Relaxed crystal structures

Ba3B2 (I4/mmm), relaxed in r2SCAN:
{"group": "I4/mmm", "cell": {"a": 4.223, "c": 46.226}, "sites": [["Ba", "4e", 0, 0, 0.1327], ["Ba", "4e", 0, 0, 0.2892], ["Ba", "4e", 0, 0, 0.4572], ["B", "8i", 0.2933, 0, 0]]}

Ba3B2 (P4/mbm), relaxed in r2SCAN:
{"group": "P4/mbm", "cell": {"a": 7.883, "c": 4.965}, "sites": [["Ba", "2a", 0, 0, 0], ["Ba", "4h", 0.1714, 0.6714, 0.5], ["B", "4g", 0.43, 0.93, 0]]}

Ba3B2 (P63/mcm), relaxed in r2SCAN:
{"group": "P6_3/mcm", "cell": {"a": 8.891, "c": 6.248}, "sites": [["Ba", "6g", 0.3193, 0, 0.25], ["B", "4e", 0, 0, 0.1227]]}

Ba3B2 (P4/mmm), relaxed in r2SCAN:
{"group": "P4/mmm", "cell": {"a": 4.272, "c": 167.476}, "sites": [["B", "4n", 0.2057, 0.5, 0], ["B", "8t", 0.2057, 0.5, 0.0255], ["B", "8t", 0.2058, 0.5, 0.051], ["B", "2h", 0.5, 0.5, 0.0075], ["B", "2h", 0.5, 0.5, 0.018], ["B", "2h", 0.5, 0.5, 0.033], ["B", "2h", 0.5, 0.5, 0.0435], ["B", "2h", 0.5, 0.5, 0.0585], ["Ba", "2g", 0, 0, 0.0127], ["Ba", "2g", 0, 0, 0.0381], ["Ba", "2g", 0, 0, 0.0632], ["Ba", "2h", 0.5, 0.5, 0.0832], ["Ba", "2g", 0, 0, 0.1052], ["Ba", "2h", 0.5, 0.5, 0.1272], ["Ba", "2g", 0, 0, 0.1493], ["Ba", "2h", 0.5, 0.5, 0.1713], ["Ba", "2g", 0, 0, 0.1934], ["Ba", "2h", 0.5, 0.5, 0.2154], ["Ba", "2g", 0, 0, 0.2375], ["Ba", "2h", 0.5, 0.5, 0.2595], ["Ba", "2g", 0, 0, 0.2816], ["Ba", "2h", 0.5, 0.5, 0.3036], ["Ba", "2g", 0, 0, 0.3256], ["Ba", "2h", 0.5, 0.5, 0.3476], ["Ba", "2g", 0, 0, 0.3696], ["Ba", "2h", 0.5, 0.5, 0.3916], ["Ba", "2g", 0, 0, 0.4135], ["Ba", "2h", 0.5, 0.5, 0.4353], ["Ba", "2g", 0, 0, 0.457], ["Ba", "2h", 0.5, 0.5, 0.4786], ["Ba", "1b", 0, 0, 0.5]]}

Ba3B2 (I4/mmm), relaxed in r2SCAN:
{"group": "I4/mmm", "cell": {"a": 4.253, "c": 112.867}, "sites": [["Ba", "2a", 0, 0, 0], ["Ba", "4e", 0, 0, 0.0362], ["Ba", "4e", 0, 0, 0.1041], ["Ba", "4e", 0, 0, 0.1687], ["Ba", "4e", 0, 0, 0.2337], ["Ba", "4e", 0, 0, 0.2988], ["Ba", "4e", 0, 0, 0.3637], ["Ba", "4e", 0, 0, 0.4276], ["B", "4e", 0, 0, 0.4924], ["B", "16n", 0, 0.2993, 0.4815]]}

Ba3B2 (I4/mmm), relaxed in r2SCAN:
{"group": "I4/mmm", "cell": {"a": 4.281, "c": 89.182}, "sites": [["Ba", "4e", 0, 0, 0.0248], ["Ba", "4e", 0, 0, 0.1072], ["Ba", "4e", 0, 0, 0.1885], ["Ba", "4e", 0, 0, 0.2705], ["Ba", "4e", 0, 0, 0.3524], ["Ba", "4e", 0, 0, 0.4346], ["B", "8j", 0.2038, 0.5, 0], ["B", "4e", 0, 0, 0.4857], ["B", "4e", 0, 0, 0.4672]]}

BaB2 (P63/mmc), relaxed in r2SCAN:
{"group": "P6_3/mmc", "cell": {"a": 5.11, "c": 6.218}, "sites": [["Ba", "2c", "1/3", "2/3", 0.25], ["B", "4e", 0, 0, 0.1239]]}

Ba3B2 (Cmcm), relaxed in r2SCAN:
{"group": "Cmcm", "cell": {"a": 5.059, "b": 25.15, "c": 6.289}, "sites": [["Ba", "4c", 0, 0.1106, 0.25], ["Ba", "4c", 0, 0.4404, 0.25], ["Ba", "4c", 0, 0.7664, 0.25], ["B", "8f", 0, -0.0019, 0.1228]]}

Ba3B2 (C2/m), relaxed in r2SCAN:
{"group": "C2/m", "cell": {"a": 17.195, "b": 4.506, "c": 41.005, "beta": 97.4}, "sites": [["Ba", "4i", 0.0077, 0, 0.0795], ["Ba", "4i", 0.029, 0, 0.4397], ["Ba", "4i", 0.0721, 0, 0.82], ["Ba", "4i", 0.1, 0, 0.6785], ["Ba", "4i", 0.2814, 0, 0.0929], ["Ba", "4i", 0.2861, 0, 0.2481], ["Ba", "4i", 0.3085, 0, 0.3917], ["Ba", "4i", 0.3396, 0, 0.4875], ["Ba", "4i", 0.3493, 0, 0.8358], ["Ba", "4i", 0.3639, 0, 0.9934], ["Ba", "4i", 0.3827, 0, 0.634], ["Ba", "4i", 0.4139, 0, 0.7298], ["B", "4i", 0.1768, 0, 0.3185], ["B", "4i", 0.2492, 0, 0.5603], ["B", "4i", 0.2748, 0, 0.3182], ["B", "4i", 0.3473, 0, 0.5605], ["B", "8j", 0.1978, 0.1813, 0.4398], ["B", "8j", 0.2295, 0.3189, 0.3183]]}
